Relaxed surfaces of ZrVZn4 (F-43m)

Miller indices refer to the conventional cell with roughly a = 7.2 Å. A slab's termination, or an adsorbate's site, needn't be the most stable one. Unless it was free, the lattice is the bulk crystal's, which may come from another functional.

A (111) slab (3 V, 12 Zn and 3 Zr atoms, net moment 8.5 μB), relaxed in r2SCAN with the first 6 atoms held:
18
Lattice="5.0637 0 0 -2.5319 4.3853 0 0 0 25.8528" pbc="T T F"
Zn 2.532 0.001 11.635
Zn 1.267 2.192 11.635
Zn 3.797 2.192 11.635
V 0 0 13.185
Zn 2.532 1.462 13.701
Zr 0 2.924 14.218
Zn 0 1.475 7.488
Zn -1.255 3.648 7.488
Zn 1.255 3.648 7.488
V 2.532 1.462 9.094
Zn 0 2.924 9.577
Zr 0 0 9.996
Zn 1.258 0.726 15.775
Zn 3.805 0.726 15.775
Zn 2.532 2.932 15.775
V 0 2.924 17.275
Zn 0 0 17.985
Zr 2.532 1.462 18.193

A (111) slab (3 V, 12 Zn and 3 Zr atoms, net moment 10.3 μB), relaxed in r2SCAN with the first 6 atoms held:
18
Lattice="5.0637 0 0 -2.5319 4.3853 0 0 0 25.8534" pbc="T T F"
V 0 0 11.635
Zn 2.532 1.462 12.15
Zr 0 2.924 12.668
Zn 1.265 0.73 14.219
Zn 3.799 0.73 14.219
Zn 2.532 2.924 14.219
V 2.532 1.462 7.785
Zn 0 2.924 7.8
Zr 0 0 8.455
Zn -1.256 2.198 10.072
Zn 1.256 2.198 10.072
Zn 0 4.374 10.072
V 0 2.924 15.656
Zn 0 0 16.291
Zr 2.532 1.462 16.898
Zn 0 1.485 18.405
Zn -1.246 3.643 18.405
Zn 1.246 3.643 18.405

A (311) slab (5 V, 20 Zn and 5 Zr atoms, net moment 15.2 μB), relaxed in r2SCAN with the first 11 atoms held:
30
Lattice="5.0637 0 0 -2.5319 8.3972 0 0 0 24.986" pbc="T T F"
Zn 2.532 5.345 11.008
Zr 2.532 0.763 11.818
Zn 1.265 3.435 12.089
Zn 3.799 3.435 12.089
Zn 2.532 7.633 12.087
V 0 6.107 12.358
Zn 0 1.528 13.168
Zr 2.532 5.344 13.978
Zn 0 3.816 14.247
Zn -1.265 8.015 14.248
Zn 1.265 8.015 14.248
Zr 0 0.014 7.666
Zn 1.238 2.755 7.708
Zn 3.825 2.755 7.708
Zn 0 6.686 7.694
V 2.532 5.372 8.26
Zn 2.532 0.763 8.713
Zr 0 4.568 9.634
Zn 2.532 3.035 9.91
Zn -1.253 7.251 9.932
Zn 1.253 7.251 9.932
V 0 1.46 10.168
V 2.532 2.254 14.385
Zn 0 6.113 15.42
Zr 0 1.528 16.087
V 2.532 6.899 16.384
Zn -1.278 4.237 16.491
Zn 1.278 4.237 16.491
Zn 0 8.377 16.525
Zn 2.532 2.275 17.299

A (110) slab (5 V, 20 Zn and 5 Zr atoms, net moment 14.8 μB), relaxed in r2SCAN with the first 12 atoms held:
30
Lattice="5.0637 0 0 0 7.1612 0 0 0 26.3941" pbc="T T F"
Zn 0 2.686 11.299
Zn 2.532 6.267 11.297
Zr 0 0 12.564
V 2.532 1.79 12.564
Zn 1.265 4.475 12.564
Zn 3.799 4.475 12.564
Zn 0 2.686 13.829
Zn 2.532 6.267 13.83
Zn 1.267 0.895 15.096
Zn 3.797 0.895 15.096
Zr 2.532 3.581 15.096
V 0 5.371 15.096
Zn 1.248 4.429 7.445
Zn 3.816 4.429 7.445
Zr 0 7.07 7.66
V 2.532 1.777 7.834
Zn 0 2.63 8.641
Zn 2.532 6.274 8.633
Zr 2.532 3.573 9.978
Zn 1.267 0.885 10.075
Zn 3.797 0.885 10.075
V 0 5.435 10.072
Zn 0 2.732 16.348
Zn 2.532 6.189 16.335
V 2.532 1.761 17.501
Zr 0 7.099 17.546
Zn 1.276 4.437 17.823
Zn 3.788 4.437 17.823
Zn 2.532 6.597 18.845
Zn 0 2.373 18.856

A (100) slab (6 V, 24 Zn and 6 Zr atoms, net moment 18 μB), relaxed in r2SCAN:
36
Lattice="7.1612 0 0 0 7.1612 0 0 0 25.7418" pbc="T T F"
V 5.371 1.79 7.9
Zn 2.737 1.01 8.345
Zn 0.843 2.571 8.345
Zn 6.158 4.422 8.344
Zn 4.584 6.319 8.344
Zr 3.585 3.585 9.313
Zr 7.157 7.157 9.313
Zn 0.886 4.462 10.08
Zn 2.694 6.28 10.08
Zn 4.463 0.886 10.25
Zn 6.279 2.695 10.25
V 1.79 1.79 11.135
V 5.371 5.371 11.138
Zn 2.67 4.479 11.93
Zn 0.91 6.263 11.93
Zn 6.286 0.892 11.999
Zn 4.456 2.688 11.999
Zr 3.566 0 12.871
Zr 0.014 3.581 12.871
Zn 4.456 4.473 13.743
Zn 6.286 6.269 13.743
Zn 0.91 0.898 13.812
Zn 2.67 2.682 13.812
V 5.371 1.79 14.604
V 1.79 5.371 14.607
Zn 6.279 4.466 15.492
Zn 4.463 6.275 15.492
Zn 2.694 0.881 15.662
Zn 0.886 2.699 15.662
Zr 7.157 0.004 16.429
Zr 3.585 3.577 16.429
Zn 4.584 0.842 17.398
Zn 6.158 2.739 17.398
Zn 0.843 4.59 17.397
Zn 2.737 6.151 17.397
V 5.371 5.371 17.842

A (211) slab (8 V, 32 Zn and 8 Zr atoms, net moment 23.5 μB), relaxed in r2SCAN with the first 18 atoms held:
48
Lattice="5.0637 0 0 0 12.4035 0 0 0 25.9628" pbc="T T F"
Zr 0 0 11.154
Zn 0 4.652 11.154
V 0 9.303 11.154
Zn 2.532 10.853 11.153
Zn 1.267 2.584 11.885
Zn 3.797 2.584 11.885
Zn 2.532 0.518 12.616
V 2.532 5.168 12.616
Zn 0 6.718 12.615
Zr 2.532 8.269 12.616
Zn 1.265 10.853 13.347
Zn 3.799 10.853 13.347
V 0 1.034 14.078
Zn 2.532 2.584 14.077
Zr 0 4.135 14.078
Zn 0 8.787 14.078
Zn 1.267 6.718 14.809
Zn 3.797 6.718 14.809
Zn 1.265 2.643 7.532
Zn 3.798 2.643 7.532
Zn 2.532 6.533 8.134
Zn 0 0.525 8.191
Zr 0 8.188 8.382
V 0 5.18 8.454
Zn 1.243 10.866 8.897
Zn 3.821 10.866 8.897
Zr 2.532 4.097 9.637
Zn 2.532 8.8 9.57
Zn 0 2.567 9.722
V 2.532 1.053 9.759
Zn 1.283 6.718 10.441
Zn 3.78 6.718 10.441
V 2.532 9.24 15.432
Zn 2.532 4.667 15.521
Zn 0 10.829 15.596
Zr 2.532 12.375 15.603
Zn 1.244 2.566 16.229
Zn 3.82 2.566 16.229
V 0 5.138 16.884
Zr 0 8.26 16.987
Zn 2.532 6.669 17.141
Zn 0 0.517 17.153
Zn 1.274 10.879 17.874
Zn 3.79 10.879 17.874
V 2.532 1.2 18.199
Zr 2.532 4.089 18.292
Zn 2.532 8.811 18.284
Zn 0 2.742 18.514

A (331) slab (7 V, 28 Zn and 7 Zr atoms, net moment 20.5 μB), relaxed in r2SCAN with the first 14 atoms held:
42
Lattice="5.0637 0 0 2.5319 11.0361 0 0 0 25.885" pbc="T T F"
V 2.532 2.904 11.403
Zn 2.532 7.552 11.609
Zr 5.064 1.162 11.813
Zn 5.064 4.066 12.429
Zn 3.797 9.583 12.43
Zn 6.33 9.583 12.43
V 5.064 6.97 13.046
Zn 2.532 0.582 13.252
Zr 2.532 5.228 13.456
Zn 1.267 2.613 14.073
Zn 3.797 2.613 14.073
Zn 2.532 8.132 14.072
V 0 0 14.688
Zn 5.064 4.647 14.894
Zn 5.064 3.26 7.476
Zn 3.793 8.357 7.585
Zn 6.334 8.357 7.585
Zn 5.064 10.422 8.339
V 5.064 5.794 8.382
Zr 2.532 4.107 8.538
Zn 1.26 1.458 9.03
Zn 3.803 1.458 9.03
Zn 2.532 6.913 9.095
V 2.532 9.864 9.788
Zn 5.064 3.444 10.011
Zr 5.064 8.119 10.167
Zn 2.532 0.022 10.772
Zn 1.271 5.509 10.813
Zn 3.793 5.509 10.813
Zr 5.064 9.309 15.163
Zn 2.532 1.133 15.692
Zn 3.8 6.662 15.669
Zn 6.328 6.662 15.669
V 2.532 4.076 16.281
Zr 5.064 2.302 16.716
Zn 2.532 8.699 16.725
Zn 5.064 5.131 17.467
Zn 3.789 10.749 17.484
Zn 6.338 10.749 17.484
V 5.064 7.928 17.724
Zn 2.532 1.953 18.072
Zr 2.532 6.254 18.164

A (210) slab (7 V, 28 Zn and 7 Zr atoms, net moment 22 μB), relaxed in r2SCAN with the first 15 atoms held:
42
Lattice="7.1612 0 0 -3.5806 8.0064 0 0 0 25.8094" pbc="T T F"
Zn 0.895 3.603 11.102
Zn 2.686 7.605 11.103
Zr 0 6.405 11.503
Zn 4.475 1.201 11.904
Zn 2.686 5.205 11.903
V -1.79 4.003 12.304
Zn 2.686 2.802 12.704
Zn -2.686 6.805 12.703
Zr 0 1.601 13.105
Zn 2.686 0.401 13.505
Zn 0.895 4.404 13.506
V 1.79 7.206 13.905
Zn 4.475 2.001 14.305
Zn -0.895 6.004 14.306
Zr 3.581 4.804 14.706
V 5.381 2.42 7.842
Zn 4.25 5.125 7.917
Zn 2.695 1.228 7.951
Zr -3.53 8.003 8.406
Zn -0.882 6.787 8.509
Zn 0.924 2.815 8.592
V 1.832 5.623 9.313
Zn 4.495 0.318 9.395
Zn -0.842 4.44 9.402
Zr 3.589 3.176 9.873
Zn -0.883 2.017 10.343
Zn -2.65 6.004 10.322
V 1.741 0.788 10.771
Zn -0.913 3.585 15.089
Zn -2.676 7.609 15.134
V 1.73 2.45 15.421
Zn 6.27 1.155 15.944
Zn 0.939 5.207 15.861
Zr 3.62 0.014 16.339
Zn 4.468 2.845 16.794
V -1.742 5.579 16.894
Zn 2.708 6.795 16.859
Zn 1.028 0.301 17.602
Zr 0.043 3.145 17.738
Zn 2.725 4.44 17.663
Zn 2.619 2.048 18.23
Zn 0.627 5.916 18.265
